Relaxed surfaces of InSb3Te6 (P21/m)

Miller indices refer to the conventional cell with roughly a = 13.1 Å, b = 4.3 Å, c = 14.2 Å, beta = 115.5°. A slab's termination, or an adsorbate's site, needn't be the most stable one. Unless it was free, the lattice is the bulk crystal's, which may come from another functional.

A (101) slab (4 In, 12 Sb and 24 Te atoms), relaxed in r2SCAN+rVV10:
40
Lattice="4.2496 0 0 0 22.9557 0 0 0 27.6764" pbc="T T F"
Te 1.062 2.595 7.905
Te 3.187 7.085 8.137
Te 3.187 14.943 8.392
Te 1.062 18.509 8.429
In 3.187 4.32 8.53
Te 3.187 21.991 8.585
Sb 1.062 12.744 8.749
Te 3.187 10.522 8.963
Sb 3.187 17.246 10.016
Sb 1.062 6.368 10.224
Sb 1.062 20.93 10.242
Sb 3.187 1.556 10.437
Te 3.187 4.438 11.49
Te 1.062 12.752 11.541
Sb 3.187 10.521 11.767
Te 1.062 0.547 12.118
Te 1.062 16.121 12.137
Te 1.062 8.364 12.207
Te 3.187 20.265 12.671
In 1.062 18.535 13.604
In 3.187 15.1 14.073
Te 1.062 13.37 15.005
Te 3.187 2.314 15.469
Te 3.187 17.514 15.54
Te 3.187 10.132 15.558
Sb 1.062 0.157 15.909
Te 3.187 20.882 16.136
Te 1.062 6.24 16.187
Sb 1.062 9.123 17.24
Sb 3.187 12.704 17.434
Sb 3.187 4.311 17.453
Sb 1.062 16.388 17.66
Te 1.062 0.157 18.713
Sb 3.187 20.89 18.927
In 1.062 6.359 19.147
Te 1.062 11.644 19.092
Te 3.187 15.125 19.248
Te 1.062 18.691 19.285
Te 1.062 3.594 19.54
Te 3.187 8.084 19.771

A (001) slab (2 In, 6 Sb and 12 Te atoms), relaxed in r2SCAN+rVV10:
20
Lattice="4.2496 0 0 0 12.7676 0 0 0 29.2307" pbc="T T F"
Te 3.187 10.628 6.962
Sb 1.062 10.718 8.853
Te 1.062 7.886 9.285
Te 3.187 5.002 11.27
Sb 3.187 7.852 11.371
Te 3.187 11.522 11.522
Sb 1.062 3.375 12.75
In 1.062 10.778 13.284
Te 1.062 7.969 13.708
Te 3.187 1.54 14.069
Te 1.062 4.795 15.162
Te 3.187 11.134 15.523
In 3.187 8.325 15.947
Sb 3.187 2.96 16.481
Te 1.062 7.581 17.709
Sb 1.062 11.251 17.859
Te 1.062 1.333 17.961
Te 3.187 11.217 19.946
Sb 3.187 8.385 20.378
Te 1.062 8.475 22.268

A (100) slab (2 In, 6 Sb and 12 Te atoms), relaxed in r2SCAN+rVV10 with the first 9 atoms held:
20
Lattice="4.2496 0 0 0 14.1314 0 0 0 25.5529" pbc="T T F"
Te 1.062 3.477 10.668
Te 3.187 10.654 11.272
In 1.062 8.674 11.507
Sb 3.187 1.497 12.088
Te 3.187 6.981 12.84
Te 1.062 13.809 12.875
Sb 1.062 4.826 13.952
Te 3.187 2.956 14.77
Te 3.187 9.786 14.925
Te 1.062 11.265 7.345
Sb 3.187 9.635 8.453
Te 1.062 7.141 9.019
Te 3.187 0.42 9.093
Sb 1.062 12.858 10.013
In 3.187 5.478 10.441
Sb 1.062 11.862 16.226
Te 1.062 6.107 16.471
Te 3.187 13.651 17.004
Sb 3.187 8.272 17.232
Te 1.062 10.14 18.465

A (102) slab (6 In, 18 Sb and 36 Te atoms), relaxed in r2SCAN+rVV10 with the first 40 atoms held:
60
Lattice="4.2496 0 0 0 34.3549 0 0 0 32.1586" pbc="T T F"
Te 1.062 24.881 11.468
Te 3.187 8.187 11.846
Te 3.187 21.456 12.354
Te 1.062 4.123 12.536
Te 1.062 0.64 12.83
Sb 1.062 28.066 13.037
Te 1.062 17.744 13.102
In 1.062 6.858 13.333
Sb 3.187 32.784 13.278
Sb 3.187 24.337 13.843
Te 3.187 14.202 13.902
Sb 1.062 20.612 14.147
Te 1.062 30.746 14.088
In 3.187 3.736 14.657
Sb 1.062 12.165 14.712
Te 3.187 27.205 14.887
Sb 3.187 16.883 14.953
Te 3.187 9.954 15.159
Te 3.187 6.471 15.453
Te 1.062 23.493 15.636
Te 1.062 2.407 16.144
Te 3.187 20.067 16.522
Te 3.187 33.336 17.03
Te 1.062 16.003 17.213
Te 1.062 12.52 17.507
Sb 1.062 5.591 17.713
Te 1.062 29.624 17.779
Sb 3.187 10.309 17.954
In 1.062 18.738 18.009
Sb 3.187 1.862 18.519
Te 3.187 26.083 18.578
Te 1.062 8.272 18.765
Sb 1.062 32.493 18.823
In 3.187 15.617 19.333
Sb 1.062 24.046 19.388
Te 3.187 4.731 19.564
Sb 3.187 28.763 19.629
Te 3.187 21.835 19.836
Te 3.187 18.352 20.13
Te 1.062 1.019 20.312
Te 3.187 30.748 7.337
Te 3.187 9.169 7.404
Te 1.062 26.505 7.845
Te 1.062 5.734 8.418
In 1.062 29.275 8.408
Te 3.187 2.254 9.221
Sb 1.062 8.508 9.182
In 3.187 26.236 9.851
Sb 1.062 0.169 10.057
Sb 3.187 4.876 10.287
Te 3.187 32.325 10.49
Te 3.187 28.868 10.867
Te 1.062 14.397 20.864
Te 1.062 24.616 22.112
Sb 1.062 17.635 22.353
Sb 3.187 22.378 22.59
Te 1.062 20.318 23.391
Sb 3.187 14.067 23.552
Te 3.187 16.851 24.267
Te 1.062 13.414 25.331

A (201) slab (6 In, 18 Sb and 36 Te atoms), relaxed in r2SCAN+rVV10 with the first 40 atoms held:
60
Lattice="4.2496 0 0 0 35.9209 0 0 0 31.1396" pbc="T T F"
Te 1.062 28.707 11.642
Sb 3.187 1.774 11.795
Te 3.187 10.535 11.862
Sb 1.062 12.745 12.314
Te 3.187 14.937 12.363
Sb 1.062 5.521 12.509
Te 3.187 32.718 12.594
Te 1.062 18.509 13.011
Te 1.062 0.297 13.116
In 3.187 27.523 13.443
In 1.062 30.914 13.444
Te 3.187 22.219 13.771
Te 3.187 4.006 13.877
Te 1.062 25.719 14.293
Sb 3.187 16.994 14.378
Te 1.062 7.579 14.524
Sb 3.187 9.771 14.573
Te 1.062 11.981 15.025
Sb 1.062 20.742 15.093
Te 3.187 29.73 15.245
Te 1.062 15.302 16.115
Sb 3.187 24.29 16.267
Te 3.187 33.051 16.334
Te 3.187 1.532 16.835
Sb 1.062 35.261 16.786
Sb 1.062 28.037 16.982
Te 3.187 19.313 17.066
Te 1.062 5.104 17.483
Te 1.062 22.813 17.589
In 3.187 14.118 17.916
In 1.062 17.509 17.916
Te 3.187 8.814 18.243
Te 3.187 26.522 18.349
Te 1.062 12.314 18.765
Sb 3.187 3.589 18.85
Te 1.062 30.095 18.996
Sb 3.187 32.286 19.046
Te 1.062 34.496 19.497
Sb 1.062 7.337 19.565
Te 3.187 16.325 19.717
Te 1.062 6.023 7.183
Te 3.187 10.164 8.195
In 1.062 8.444 8.697
Te 1.062 32.069 8.678
In 3.187 5.131 8.954
Te 3.187 35.752 9.313
Te 1.062 3.197 9.993
Sb 3.187 30.883 10.225
Sb 1.062 34.446 10.736
Te 3.187 7.17 10.879
Te 3.187 19.641 20.69
Sb 3.187 11.013 20.782
Sb 1.062 22.053 21.151
Te 3.187 23.996 21.428
Sb 1.062 14.773 21.574
Te 1.062 9.422 21.989
Te 3.187 13.104 22.84
Sb 3.187 19.113 23.41
Te 1.062 16.743 23.524
Te 1.062 21.248 23.868

A (20-1) slab (4 In, 12 Sb and 24 Te atoms), relaxed in r2SCAN+rVV10:
40
Lattice="4.2496 0 0 0 25.1654 0 0 0 24.5043" pbc="T T F"
Te 1.062 3.281 7.011
Te 1.062 15.639 7.204
Te 1.062 19.646 7.357
Te 3.187 7.008 7.553
Te 1.062 24.313 7.629
Te 1.062 11.005 7.675
Sb 3.187 22.275 7.731
Sb 3.187 12.928 7.849
In 3.187 17.488 7.845
Sb 3.187 4.366 8.629
Sb 1.062 7.876 9.553
In 1.062 19.771 10.287
Te 3.187 21.974 10.589
Te 3.187 13.261 10.705
Sb 1.062 15.405 10.698
Te 3.187 17.739 10.726
Sb 1.062 24.408 10.679
Te 3.187 1.298 10.787
Te 1.062 5.342 10.841
Te 3.187 9.701 10.987
Te 1.062 15.465 13.518
Te 3.187 19.824 13.663
Te 1.062 23.868 13.717
Sb 3.187 0.758 13.826
Te 1.062 7.427 13.778
Sb 3.187 9.76 13.806
Te 1.062 11.905 13.8
Te 1.062 3.191 13.915
In 3.187 5.394 14.217
Sb 3.187 17.289 14.952
Sb 1.062 20.8 15.876
In 1.062 7.677 16.66
Sb 1.062 12.238 16.655
Sb 1.062 2.891 16.773
Te 3.187 14.161 16.83
Te 3.187 0.852 16.876
Te 1.062 18.157 16.951
Te 3.187 5.52 17.148
Te 3.187 9.526 17.3
Te 3.187 21.884 17.493

A (20-1) slab (4 In, 12 Sb and 24 Te atoms), relaxed in r2SCAN+rVV10:
40
Lattice="4.2496 0 0 0 25.1654 0 0 0 24.5043" pbc="T T F"
Te 1.062 3.178 7.056
Te 1.062 15.658 7.132
Te 1.062 19.691 7.33
Te 3.187 6.905 7.556
Te 1.062 24.331 7.636
Te 1.062 11.051 7.667
Sb 3.187 22.262 7.706
Sb 3.187 12.967 7.808
In 3.187 17.474 7.805
Sb 3.187 4.276 8.665
Sb 1.062 7.784 9.543
In 1.062 19.776 10.235
Te 3.187 21.946 10.555
Sb 1.062 24.436 10.643
Te 3.187 13.299 10.671
Sb 1.062 15.41 10.717
Te 3.187 17.779 10.676
Te 3.187 1.285 10.755
Te 1.062 5.311 10.892
Te 3.187 9.639 10.993
Te 1.062 15.526 13.511
Te 3.187 19.854 13.612
Te 1.062 23.881 13.749
Te 1.062 7.386 13.829
Sb 3.187 9.755 13.788
Te 1.062 11.866 13.833
Sb 3.187 0.73 13.861
Te 1.062 3.219 13.949
In 3.187 5.389 14.269
Sb 3.187 17.381 14.961
Sb 1.062 20.89 15.839
In 1.062 7.692 16.699
Sb 1.062 12.198 16.697
Sb 1.062 2.903 16.798
Te 3.187 14.115 16.837
Te 3.187 0.834 16.868
Te 1.062 18.261 16.949
Te 3.187 5.474 17.174
Te 3.187 9.508 17.372
Te 3.187 21.987 17.448
